Relaxed structures: Fm-3m LiBr(110) on P63/mmc BaAgSb(0001)

8 cells of LiBr(110) on 8 of BaAgSb(0001), with [1-1-2] along [41-50]; the film is strained by +1.2% and −4.1% in the plane and +1.2% along its normal. The learned potential PET-MAD placed the film on the substrate, for up to three pairs of terminations. DFT then relaxed up to 6 Å on each side of the interface, with the rest of the substrate held and the rest of the film rigid, and the same atoms of each slab alone.

The interface (40 Ag, 40 Ba, 80 Br, 80 Li and 40 Sb atoms), relaxed in r2SCAN+rVV10:
280
Lattice="-12.1102 4.1951 0 -2.422 -12.5853 0 0 0 56" pbc="T T F"
Ba -4.962 -8.455 6.626
Ba -7.384 -4.26 6.626
Ba -9.806 -0.065 6.626
Ba -0.118 -0.065 6.626
Sb -2.42 -9.786 8.412
Sb -4.843 -5.591 8.412
Sb -7.264 -1.396 8.412
Sb -9.687 2.799 8.412
Ag -12.046 -6.955 8.453
Ag -2.358 -6.955 8.453
Ag -4.78 -2.76 8.453
Ag -7.202 1.435 8.453
Ag -4.889 -11.213 8.693
Sb -7.256 -9.781 8.652
Ag -7.311 -7.018 8.693
Sb -9.678 -5.586 8.652
Ag -9.733 -2.823 8.693
Sb -12.1 -1.391 8.652
Sb -2.412 -1.391 8.652
Ag -12.155 1.372 8.693
Ba -9.717 -8.404 10.818
Ba -12.139 -4.209 10.818
Ba -2.451 -4.209 10.818
Ba -4.873 -0.014 10.818
Ba -14.51 -8.376 10.872
Ba -4.822 -8.376 10.872
Ba -7.244 -4.181 10.872
Ba -9.666 0.015 10.872
Sb -4.844 -11.187 13.159
Ag -7.266 -9.789 13.159
Ag -2.422 -9.789 13.159
Sb -12.11 -6.992 13.159
Sb -7.266 -6.992 13.159
Sb -2.422 -6.992 13.159
Ag -9.688 -5.594 13.159
Ag -4.844 -5.594 13.159
Sb -9.688 -2.797 13.159
Sb -4.844 -2.797 13.159
Ag -12.11 -1.398 13.159
Ag -7.266 -1.398 13.159
Ag -2.422 -1.398 13.159
Sb -12.11 1.398 13.159
Sb -7.266 1.398 13.159
Ag -9.688 2.797 13.159
Ba -9.688 -8.39 15.461
Ba -4.844 -8.39 15.461
Ba -12.11 -4.195 15.461
Ba -7.266 -4.195 15.461
Ba -2.422 -4.195 15.461
Ba -9.688 0 15.461
Ba -4.844 0 15.461
Ba 0 0 15.461
Ag -4.844 -11.187 17.764
Sb -7.266 -9.789 17.764
Sb -2.422 -9.789 17.764
Ag -12.11 -6.992 17.764
Ag -7.266 -6.992 17.764
Ag -2.422 -6.992 17.764
Sb -9.688 -5.594 17.764
Sb -4.844 -5.594 17.764
Ag -9.688 -2.797 17.764
Ag -4.844 -2.797 17.764
Sb -12.11 -1.398 17.764
Sb -7.266 -1.398 17.764
Sb -2.422 -1.398 17.764
Ag -12.11 1.398 17.764
Ag -7.266 1.398 17.764
Sb -9.688 2.797 17.764
Ba -9.688 -8.39 20.066
Ba -4.844 -8.39 20.066
Ba -12.11 -4.195 20.066
Ba -7.266 -4.195 20.066
Ba -2.422 -4.195 20.066
Ba -9.688 0 20.066
Ba -4.844 0 20.066
Ba 0 0 20.066
Sb -4.844 -11.187 22.368
Ag -7.266 -9.789 22.368
Ag -2.422 -9.789 22.368
Sb -12.11 -6.992 22.368
Sb -7.266 -6.992 22.368
Sb -2.422 -6.992 22.368
Ag -9.688 -5.594 22.368
Ag -4.844 -5.594 22.368
Sb -9.688 -2.797 22.368
Sb -4.844 -2.797 22.368
Ag -12.11 -1.398 22.368
Ag -7.266 -1.398 22.368
Ag -2.422 -1.398 22.368
Sb -12.11 1.398 22.368
Sb -7.266 1.398 22.368
Ag -9.688 2.797 22.368
Ba -12.105 -4.189 24.649
Ba -9.676 -8.386 24.66
Ba -4.849 -8.405 24.731
Ba -7.27 -4.203 24.717
Ba -2.412 -4.189 24.67
Ba -9.723 -0.01 24.741
Ba -4.824 0.001 24.675
Ba -0.033 -0.021 24.759
Sb -2.416 -9.802 26.932
Ag -12.14 -7.036 26.895
Ag -2.454 -7.03 26.922
Sb -4.847 -5.597 26.896
Ag -4.886 -2.814 26.937
Ag -7.311 1.388 26.888
Sb -9.639 -5.585 27.044
Sb -7.302 -1.415 27.013
Ag -4.793 -11.163 27.132
Sb -7.226 -9.759 27.117
Ag -7.201 -6.963 27.108
Ag -9.667 -2.779 27.09
Sb -12.105 -1.4 27.097
Ag -12.102 1.408 27.137
Sb -9.717 2.768 27.088
Sb -2.427 -1.386 27.219
Ba -9.738 -8.408 28.92
Ba -12.1 -4.292 28.891
Ba -2.528 -4.291 28.935
Ba -5.023 0.011 28.918
Br -9.066 -10.238 31.647
Br -10.589 -6.616 31.63
Li -7.135 -5.609 31.627
Li -8.304 -2.012 31.569
Li -9.912 1.468 31.606
Br -4.711 -4.877 31.742
Br -12.351 0.69 31.742
Br -4.04 -8.61 31.767
Br -11.409 -2.942 31.83
Br -0.899 0.23 31.801
Li -6.532 -9.39 31.865
Br -5.731 -1.299 31.858
Li -13.009 -7.426 32.024
Li -1.7 -7.884 32.343
Li -3.229 -0.543 32.273
Li -2.466 -4.192 32.557
Li -9.779 -8.401 33.427
Br -8.085 -3.924 33.38
Br -9.02 -0.28 33.411
Br -7.196 -7.49 33.506
Li -10.683 -4.772 33.514
Li -3.713 -10.48 33.551
Li -4.594 -6.877 33.601
Li -0.388 -1.556 33.614
Li -11.571 -1.072 33.614
Li -6.434 0.572 33.568
Br -9.917 3.264 33.617
Li -5.512 -3.169 33.676
Br -6.255 -11.202 33.807
Br -13.283 -5.594 33.886
Br -2.049 -6.08 34.031
Br -2.946 -2.314 34.019
Br -10.186 -6.58 35.627
Br -6.898 2.355 35.643
Li -6.743 -9.439 35.738
Br -4.207 -8.651 35.728
Li -12.783 -7.394 35.746
Li -7.654 -5.797 35.676
Br -5.132 -4.982 35.684
Br -11.055 -2.912 35.684
Li -8.558 -2.107 35.701
Br -6.043 -1.313 35.686
Br -0.809 0.24 35.741
Br -11.979 0.752 35.694
Li -9.453 1.561 35.688
Li -1.582 -7.939 35.819
Li -3.401 -0.465 35.807
Li -2.486 -4.205 35.866
Li -3.71 -10.503 37.639
Li -9.765 -8.406 37.639
Br -7.192 -7.619 37.639
Li -4.619 -6.833 37.639
Br -2.045 -6.046 37.639
Br -13.247 -5.522 37.639
Li -10.674 -4.735 37.639
Br -8.1 -3.949 37.639
Li -5.527 -3.162 37.639
Br -2.953 -2.375 37.639
Li -0.38 -1.589 37.639
Li -11.582 -1.064 37.639
Br -9.008 -0.278 37.639
Li -6.435 0.509 37.639
Br -3.862 1.295 37.639
Br -9.917 3.393 37.639
Li -6.738 -9.455 39.585
Br -4.164 -8.668 39.585
Li -1.591 -7.881 39.585
Li -12.793 -7.357 39.585
Br -10.22 -6.57 39.585
Li -7.646 -5.784 39.585
Br -5.073 -4.997 39.585
Li -2.499 -4.211 39.585
Br -11.128 -2.9 39.585
Li -8.554 -2.113 39.585
Br -5.981 -1.327 39.585
Li -3.407 -0.54 39.585
Br -0.834 0.247 39.585
Br -12.036 0.771 39.585
Li -9.463 1.558 39.585
Br -6.889 2.344 39.585
Li -3.71 -10.503 41.532
Li -9.765 -8.406 41.532
Br -7.192 -7.619 41.532
Li -4.619 -6.833 41.532
Br -2.045 -6.046 41.532
Br -13.247 -5.522 41.532
Li -10.674 -4.735 41.532
Br -8.1 -3.949 41.532
Li -5.527 -3.162 41.532
Br -2.953 -2.375 41.532
Li -0.38 -1.589 41.532
Li -11.582 -1.064 41.532
Br -9.008 -0.278 41.532
Li -6.435 0.509 41.532
Br -3.862 1.295 41.532
Br -9.917 3.393 41.532
Li -6.738 -9.455 43.478
Br -4.164 -8.668 43.478
Li -1.591 -7.881 43.478
Li -12.793 -7.357 43.478
Br -10.22 -6.57 43.478
Li -7.646 -5.784 43.478
Br -5.073 -4.997 43.478
Li -2.499 -4.211 43.478
Br -11.128 -2.9 43.478
Li -8.554 -2.113 43.478
Br -5.981 -1.327 43.478
Li -3.407 -0.54 43.478
Br -0.834 0.247 43.478
Br -12.036 0.771 43.478
Li -9.463 1.558 43.478
Br -6.889 2.344 43.478
Li -3.717 -10.5 45.326
Li -9.772 -8.402 45.326
Li -4.625 -6.829 45.326
Li -10.68 -4.732 45.326
Li -5.534 -3.159 45.326
Li -0.387 -1.585 45.326
Li -11.589 -1.061 45.326
Li -6.442 0.512 45.326
Br -7.197 -7.622 45.411
Br -2.051 -6.049 45.411
Br -13.252 -5.524 45.411
Br -8.106 -3.951 45.411
Br -2.959 -2.378 45.411
Br -9.014 -0.281 45.411
Br -3.867 1.293 45.411
Br -9.922 3.39 45.411
Br -4.171 -8.666 47.298
Br -10.226 -6.569 47.298
Br -5.08 -4.995 47.298
Br -11.135 -2.898 47.298
Br -5.988 -1.325 47.298
Br -0.841 0.249 47.298
Br -12.043 0.773 47.298
Br -6.896 2.346 47.298
Li -6.74 -9.447 47.522
Li -1.593 -7.874 47.522
Li -12.795 -7.35 47.522
Li -7.648 -5.777 47.522
Li -2.502 -4.204 47.522
Li -8.557 -2.106 47.522
Li -3.41 -0.533 47.522
Li -9.465 1.565 47.522
Li -3.697 -10.496 48.959
Li -9.752 -8.399 48.959
Li -4.606 -6.826 48.959
Li -10.661 -4.728 48.959
Li -5.514 -3.155 48.959
Li -0.367 -1.582 48.959
Li -11.569 -1.057 48.959
Li -6.422 0.516 48.959
Br -7.182 -7.612 49.326
Br -2.036 -6.039 49.326
Br -13.238 -5.515 49.326
Br -8.091 -3.941 49.326
Br -2.944 -2.368 49.326
Br -8.999 -0.271 49.326
Br -3.852 1.302 49.326
Br -9.907 3.4 49.326

The strained slab of Fm-3m LiBr(110) alone (80 Br and 80 Li atoms), relaxed in r2SCAN+rVV10:
160
Lattice="-12.1102 4.1951 0 -2.422 -12.5853 0 0 0 30.72" pbc="T T F"
Br -4.171 -8.674 6.592
Br -10.226 -6.577 6.592
Br -5.079 -5.003 6.592
Br -11.134 -2.906 6.592
Br -5.987 -1.333 6.592
Br -0.841 0.241 6.592
Br -12.043 0.765 6.592
Br -6.896 2.338 6.592
Li -6.742 -9.462 6.961
Li -1.596 -7.888 6.961
Li -12.798 -7.364 6.961
Li -7.651 -5.791 6.961
Li -2.504 -4.218 6.961
Li -8.559 -2.12 6.961
Li -3.412 -0.547 6.961
Li -9.467 1.55 6.961
Li -3.715 -10.508 8.4
Li -9.77 -8.41 8.4
Li -4.623 -6.837 8.4
Li -10.678 -4.739 8.4
Li -5.531 -3.166 8.4
Li -0.385 -1.593 8.4
Li -11.586 -1.069 8.4
Li -6.44 0.504 8.4
Br -7.199 -7.626 8.618
Br -2.052 -6.053 8.618
Br -13.254 -5.529 8.618
Br -8.107 -3.956 8.618
Br -2.96 -2.383 8.618
Br -9.015 -0.285 8.618
Br -3.868 1.288 8.618
Br -9.924 3.386 8.618
Br -4.172 -8.678 10.51
Br -10.227 -6.58 10.51
Br -5.08 -5.007 10.51
Br -11.135 -2.91 10.51
Br -5.988 -1.336 10.51
Br -0.841 0.237 10.51
Br -12.043 0.761 10.51
Br -6.896 2.334 10.51
Li -6.744 -9.46 10.587
Li -1.597 -7.887 10.587
Li -12.799 -7.362 10.587
Li -7.652 -5.789 10.587
Li -2.505 -4.216 10.587
Li -8.56 -2.118 10.587
Li -3.413 -0.545 10.587
Li -9.468 1.552 10.587
Li -3.716 -10.512 12.441
Li -9.771 -8.415 12.441
Br -7.198 -7.628 12.441
Li -4.625 -6.842 12.441
Br -2.051 -6.055 12.441
Br -13.253 -5.531 12.441
Li -10.68 -4.744 12.441
Br -8.106 -3.958 12.441
Li -5.533 -3.171 12.441
Br -2.959 -2.384 12.441
Li -0.386 -1.598 12.441
Li -11.588 -1.073 12.441
Br -9.015 -0.287 12.441
Li -6.441 0.5 12.441
Br -3.868 1.286 12.441
Br -9.923 3.384 12.441
Li -6.744 -9.464 14.387
Br -4.17 -8.677 14.387
Li -1.597 -7.89 14.387
Li -12.799 -7.366 14.387
Br -10.226 -6.579 14.387
Li -7.652 -5.793 14.387
Br -5.079 -5.006 14.387
Li -2.505 -4.22 14.387
Br -11.134 -2.909 14.387
Li -8.56 -2.122 14.387
Br -5.987 -1.336 14.387
Li -3.413 -0.549 14.387
Br -0.84 0.238 14.387
Br -12.042 0.762 14.387
Li -9.469 1.549 14.387
Br -6.895 2.335 14.387
Li -3.716 -10.512 16.334
Li -9.771 -8.415 16.334
Br -7.198 -7.628 16.334
Li -4.625 -6.842 16.334
Br -2.051 -6.055 16.334
Br -13.253 -5.531 16.334
Li -10.68 -4.744 16.334
Br -8.106 -3.958 16.334
Li -5.533 -3.171 16.334
Br -2.959 -2.384 16.334
Li -0.386 -1.598 16.334
Li -11.588 -1.073 16.334
Br -9.015 -0.287 16.334
Li -6.441 0.5 16.334
Br -3.868 1.286 16.334
Br -9.923 3.384 16.334
Li -6.744 -9.464 18.28
Br -4.17 -8.677 18.28
Li -1.597 -7.89 18.28
Li -12.799 -7.366 18.28
Br -10.226 -6.579 18.28
Li -7.652 -5.793 18.28
Br -5.079 -5.006 18.28
Li -2.505 -4.22 18.28
Br -11.134 -2.909 18.28
Li -8.56 -2.122 18.28
Br -5.987 -1.336 18.28
Li -3.413 -0.549 18.28
Br -0.84 0.238 18.28
Br -12.042 0.762 18.28
Li -9.469 1.549 18.28
Br -6.895 2.335 18.28
Li -3.723 -10.509 20.128
Li -9.778 -8.411 20.128
Li -4.631 -6.838 20.128
Li -10.686 -4.741 20.128
Li -5.54 -3.168 20.128
Li -0.393 -1.594 20.128
Li -11.595 -1.07 20.128
Li -6.448 0.503 20.128
Br -7.203 -7.631 20.213
Br -2.057 -6.058 20.213
Br -13.258 -5.533 20.213
Br -8.112 -3.96 20.213
Br -2.965 -2.387 20.213
Br -9.02 -0.29 20.213
Br -3.873 1.284 20.213
Br -9.928 3.381 20.213
Br -4.177 -8.675 22.1
Br -10.232 -6.578 22.1
Br -5.085 -5.004 22.1
Br -11.141 -2.907 22.1
Br -5.994 -1.334 22.1
Br -0.847 0.24 22.1
Br -12.049 0.764 22.1
Br -6.902 2.337 22.1
Li -6.746 -9.456 22.324
Li -1.599 -7.883 22.324
Li -12.801 -7.359 22.324
Li -7.654 -5.786 22.324
Li -2.508 -4.213 22.324
Li -8.563 -2.115 22.324
Li -3.416 -0.542 22.324
Li -9.471 1.556 22.324
Li -3.703 -10.505 23.76
Li -9.758 -8.408 23.76
Li -4.612 -6.835 23.76
Li -10.667 -4.737 23.76
Li -5.52 -3.164 23.76
Li -0.373 -1.591 23.76
Li -11.575 -1.066 23.76
Li -6.428 0.507 23.76
Br -7.188 -7.621 24.128
Br -2.042 -6.048 24.128
Br -13.244 -5.524 24.128
Br -8.097 -3.95 24.128
Br -2.95 -2.377 24.128
Br -9.005 -0.28 24.128
Br -3.858 1.294 24.128
Br -9.913 3.391 24.128
